Relaxed structures from a DFT study of atomic F adsorbed on Ge(100)-(2×1), with one OH and one H on each dimer, and every OH on the same side of the row

They can include metastable forms and reference structures, such as a clean host or a free molecule. Learned potentials proposed many of the starting structures, and made any amorphous part.

A slab (FGe56H24O4, net moment 1 μB), relaxed in r2SCAN+rVV10 with the first 32 atoms held:
85
Lattice="11.3135 0 0 0 11.3135 0 0 0 28" pbc="T T F"
H 3.679 0.85 5.012
H 9.329 0.845 5
H 4.81 1.982 5.005
H 10.466 1.981 5.005
H 0.845 3.673 5
H 6.507 3.678 5.011
H 1.98 4.81 5.005
H 7.639 4.811 5.005
H 3.673 6.502 5
H 9.335 6.507 5.012
H 4.809 7.638 5.005
H 10.467 7.639 5.005
H 0.85 9.335 5.012
H 6.502 9.33 5
H 1.982 10.467 5.005
H 7.637 10.466 5.005
Ge 2.828 0 5.94
Ge 8.485 0 5.94
Ge 0 2.828 5.94
Ge 5.657 2.828 5.94
Ge 2.828 5.657 5.94
Ge 8.485 5.657 5.94
Ge 0 8.485 5.94
Ge 5.657 8.485 5.94
Ge 1.414 1.414 7.354
Ge 7.071 1.414 7.354
Ge 4.243 4.243 7.354
Ge 9.899 4.243 7.354
Ge 1.414 7.071 7.354
Ge 7.071 7.071 7.354
Ge 4.243 9.899 7.354
Ge 9.899 9.899 7.354
Ge 11.3 0.021 8.767
Ge 2.803 2.849 8.761
Ge 8.515 2.808 8.772
Ge 0.012 5.633 8.755
Ge 5.64 5.67 8.76
Ge 2.843 8.483 8.759
Ge 8.46 8.506 8.76
Ge 5.673 11.287 8.753
Ge 4.235 1.401 10.08
Ge 7.068 4.238 10.106
Ge 9.889 7.062 10.085
Ge 1.428 9.922 10.117
Ge 1.41 4.251 10.245
Ge 4.248 7.082 10.222
Ge 7.063 9.898 10.245
Ge 9.926 1.419 10.269
Ge 0.008 8.468 11.434
Ge 2.857 0.015 11.51
Ge 5.632 2.8 11.457
Ge 8.483 5.653 11.479
Ge 8.473 0.01 11.688
Ge 0.026 2.85 11.749
Ge 2.818 5.683 11.67
Ge 5.657 8.465 11.701
Ge 4.272 4.171 12.931
Ge 9.942 9.802 12.94
Ge 6.995 1.491 13.006
Ge 9.814 4.314 13.038
Ge 7.12 6.982 13.033
Ge 1.337 7.143 13.001
Ge 4.182 9.929 13.026
Ge 1.532 1.367 13.084
Ge 6.129 5.084 14.239
Ge 9.032 7.955 14.242
Ge 0.497 10.741 14.186
Ge 5.312 0.339 14.338
Ge 7.944 3.344 14.286
Ge 10.801 6.172 14.277
Ge 2.296 8.987 14.281
Ge 3.273 1.641 14.875
F 3.566 3.214 15.649
H 8.303 2.958 15.728
H 11.175 5.828 15.727
H 2.639 8.613 15.728
H 5.845 11.125 15.678
O 0.023 11.302 15.843
O 5.679 5.607 15.892
O 8.739 8.649 15.879
H 5.013 5.003 16.245
O 2.709 0.674 16.251
H 10.72 10.689 16.265
H 1.744 0.596 16.35
H 8.213 8.063 16.435

A slab (FGe56H24O4, net moment 1 μB), relaxed in r2SCAN+rVV10 with the first 32 atoms held:
85
Lattice="11.3135 0 0 0 11.3135 0 0 0 28" pbc="T T F"
H 3.679 0.85 5.012
H 9.329 0.845 5
H 4.81 1.982 5.005
H 10.466 1.981 5.005
H 0.845 3.673 5
H 6.507 3.678 5.011
H 1.98 4.81 5.005
H 7.639 4.811 5.005
H 3.673 6.502 5
H 9.335 6.507 5.012
H 4.809 7.638 5.005
H 10.467 7.639 5.005
H 0.85 9.335 5.012
H 6.502 9.33 5
H 1.982 10.467 5.005
H 7.637 10.466 5.005
Ge 2.828 0 5.94
Ge 8.485 0 5.94
Ge 0 2.828 5.94
Ge 5.657 2.828 5.94
Ge 2.828 5.657 5.94
Ge 8.485 5.657 5.94
Ge 0 8.485 5.94
Ge 5.657 8.485 5.94
Ge 1.414 1.414 7.354
Ge 7.071 1.414 7.354
Ge 4.243 4.243 7.354
Ge 9.899 4.243 7.354
Ge 1.414 7.071 7.354
Ge 7.071 7.071 7.354
Ge 4.243 9.899 7.354
Ge 9.899 9.899 7.354
Ge 11.307 0.015 8.761
Ge 8.498 2.815 8.757
Ge 2.802 2.853 8.762
Ge 0.013 5.638 8.759
Ge 5.644 5.664 8.762
Ge 2.851 8.474 8.758
Ge 8.463 8.506 8.763
Ge 5.679 11.286 8.759
Ge 4.241 1.411 10.083
Ge 7.069 4.233 10.12
Ge 9.894 7.069 10.096
Ge 1.44 9.913 10.114
Ge 9.898 1.413 10.219
Ge 4.252 7.074 10.224
Ge 1.404 4.245 10.251
Ge 7.067 9.897 10.257
Ge 0.016 8.481 11.445
Ge 2.852 0.033 11.502
Ge 5.645 2.793 11.475
Ge 8.472 5.669 11.484
Ge 8.503 0.007 11.68
Ge 11.276 2.837 11.691
Ge 2.821 5.685 11.673
Ge 5.655 8.463 11.705
Ge 1.434 1.348 13.012
Ge 7.046 1.499 13.008
Ge 4.316 4.203 12.955
Ge 9.816 4.324 13.021
Ge 1.343 7.143 13.006
Ge 9.966 9.812 12.968
Ge 4.156 9.931 13.012
Ge 7.145 7.015 13.056
Ge 0.51 10.762 14.243
Ge 3.163 2.525 14.291
Ge 7.965 3.361 14.299
Ge 6.167 5.125 14.263
Ge 10.819 6.162 14.28
Ge 9.07 7.945 14.271
Ge 2.296 8.992 14.288
Ge 5.689 11.284 14.342
F 6.922 10.054 14.807
H 5.232 0.438 15.731
H 8.332 2.969 15.737
O 2.558 3.438 15.721
H 11.197 5.798 15.721
H 2.67 8.626 15.731
O 0.08 0.013 15.894
O 5.646 5.594 15.911
O 8.853 8.409 15.985
H 8.088 8.999 16.035
H 1.9 2.942 16.221
H 4.866 5.095 16.182
H 10.828 10.681 16.337

A slab (FGe56H24O4, net moment 1 μB), relaxed in r2SCAN+rVV10 with the first 32 atoms held:
85
Lattice="11.3135 0 0 0 11.3135 0 0 0 28" pbc="T T F"
H 3.679 0.85 5.012
H 9.329 0.845 5
H 4.81 1.982 5.005
H 10.466 1.981 5.005
H 0.845 3.673 5
H 6.507 3.678 5.011
H 1.98 4.81 5.005
H 7.639 4.811 5.005
H 3.673 6.502 5
H 9.335 6.507 5.012
H 4.809 7.638 5.005
H 10.467 7.639 5.005
H 0.85 9.335 5.012
H 6.502 9.33 5
H 1.982 10.467 5.005
H 7.637 10.466 5.005
Ge 2.828 0 5.94
Ge 8.485 0 5.94
Ge 0 2.828 5.94
Ge 5.657 2.828 5.94
Ge 2.828 5.657 5.94
Ge 8.485 5.657 5.94
Ge 0 8.485 5.94
Ge 5.657 8.485 5.94
Ge 1.414 1.414 7.354
Ge 7.071 1.414 7.354
Ge 4.243 4.243 7.354
Ge 9.899 4.243 7.354
Ge 1.414 7.071 7.354
Ge 7.071 7.071 7.354
Ge 4.243 9.899 7.354
Ge 9.899 9.899 7.354
Ge 11.294 0.023 8.76
Ge 2.81 2.848 8.762
Ge 8.516 2.809 8.752
Ge 0.005 5.641 8.764
Ge 5.636 5.682 8.759
Ge 2.849 8.476 8.755
Ge 8.465 8.498 8.767
Ge 5.676 11.286 8.769
Ge 4.241 1.415 10.102
Ge 7.096 4.258 10.072
Ge 9.881 7.06 10.119
Ge 1.422 9.912 10.092
Ge 9.901 1.417 10.247
Ge 1.4 4.232 10.238
Ge 4.234 7.077 10.239
Ge 7.064 9.876 10.261
Ge 5.708 2.84 11.432
Ge 0.021 8.475 11.442
Ge 2.825 0.014 11.489
Ge 8.46 5.647 11.512
Ge 0.001 2.829 11.719
Ge 2.813 5.669 11.676
Ge 5.636 8.464 11.735
Ge 8.484 11.309 11.686
Ge 4.353 4.207 12.902
Ge 7.004 1.478 12.996
Ge 9.836 4.307 13.036
Ge 1.341 7.138 13.011
Ge 9.986 9.832 12.951
Ge 4.156 9.968 13.029
Ge 1.484 1.362 13.057
Ge 7.102 6.974 13.082
Ge 3.447 2.35 14.201
Ge 9.057 7.978 14.232
Ge 5.153 0.512 14.267
Ge 8.084 3.199 14.339
Ge 10.801 6.178 14.281
Ge 2.305 8.989 14.287
Ge 0.52 10.76 14.264
Ge 6.658 5.203 14.802
H 5.528 0.184 15.72
H 8.577 2.692 15.702
H 11.179 5.829 15.726
H 2.671 8.616 15.73
O 3.229 3.11 15.829
H 4.668 4.499 15.887
O 5.299 5.238 15.929
F 7.844 5.935 15.948
O 8.786 8.654 15.871
O 0.016 11.224 15.92
H 10.65 10.619 16.245
H 8.418 7.954 16.429
H 2.933 2.502 16.514

A slab (FGe56H24O4, net moment 1 μB), relaxed in r2SCAN+rVV10 with the first 32 atoms held:
85
Lattice="11.3135 0 0 0 11.3135 0 0 0 28" pbc="T T F"
H 3.679 0.85 5.012
H 9.329 0.845 5
H 4.81 1.982 5.005
H 10.466 1.981 5.005
H 0.845 3.673 5
H 6.507 3.678 5.011
H 1.98 4.81 5.005
H 7.639 4.811 5.005
H 3.673 6.502 5
H 9.335 6.507 5.012
H 4.809 7.638 5.005
H 10.467 7.639 5.005
H 0.85 9.335 5.012
H 6.502 9.33 5
H 1.982 10.467 5.005
H 7.637 10.466 5.005
Ge 2.828 0 5.94
Ge 8.485 0 5.94
Ge 0 2.828 5.94
Ge 5.657 2.828 5.94
Ge 2.828 5.657 5.94
Ge 8.485 5.657 5.94
Ge 0 8.485 5.94
Ge 5.657 8.485 5.94
Ge 1.414 1.414 7.354
Ge 7.071 1.414 7.354
Ge 4.243 4.243 7.354
Ge 9.899 4.243 7.354
Ge 1.414 7.071 7.354
Ge 7.071 7.071 7.354
Ge 4.243 9.899 7.354
Ge 9.899 9.899 7.354
Ge 11.292 0.019 8.76
Ge 8.504 2.801 8.759
Ge 2.809 2.852 8.761
Ge 0.023 5.641 8.76
Ge 5.632 5.68 8.76
Ge 2.841 8.464 8.761
Ge 8.465 8.505 8.761
Ge 5.682 11.298 8.761
Ge 4.247 1.417 10.094
Ge 7.069 4.238 10.085
Ge 9.914 7.084 10.096
Ge 1.405 9.895 10.096
Ge 1.415 4.247 10.248
Ge 4.233 7.068 10.248
Ge 7.075 9.903 10.249
Ge 9.896 1.407 10.251
Ge 8.498 5.642 11.435
Ge 2.844 11.297 11.443
Ge 5.646 2.858 11.477
Ge 11.302 8.502 11.493
Ge 0.004 2.821 11.691
Ge 2.816 5.663 11.716
Ge 5.649 8.491 11.686
Ge 8.494 11.304 11.722
Ge 7.154 7.005 12.943
Ge 1.488 1.322 12.966
Ge 6.992 1.476 13.002
Ge 4.286 4.181 13.048
Ge 9.842 4.305 13.006
Ge 1.334 7.15 13.023
Ge 4.173 9.964 13.008
Ge 9.96 9.833 13.078
Ge 3.345 2.268 14.248
Ge 6.205 5.167 14.224
Ge 5.139 0.506 14.27
Ge 7.966 3.354 14.26
Ge 10.793 6.168 14.277
Ge 8.989 7.923 14.271
Ge 2.33 8.993 14.283
Ge 0.575 10.778 14.277
H 8.562 1.333 15.544
H 5.522 0.141 15.71
H 11.16 5.777 15.715
H 2.706 8.633 15.727
F 8.835 0.473 15.806
O 2.893 2.778 15.909
O 5.932 5.867 15.862
O 8.461 8.339 15.927
O 0.347 -0.001 15.97
H 10.721 0.138 16.156
H 7.756 7.743 16.213
H 2.267 2.154 16.298
H 5.44 5.274 16.442
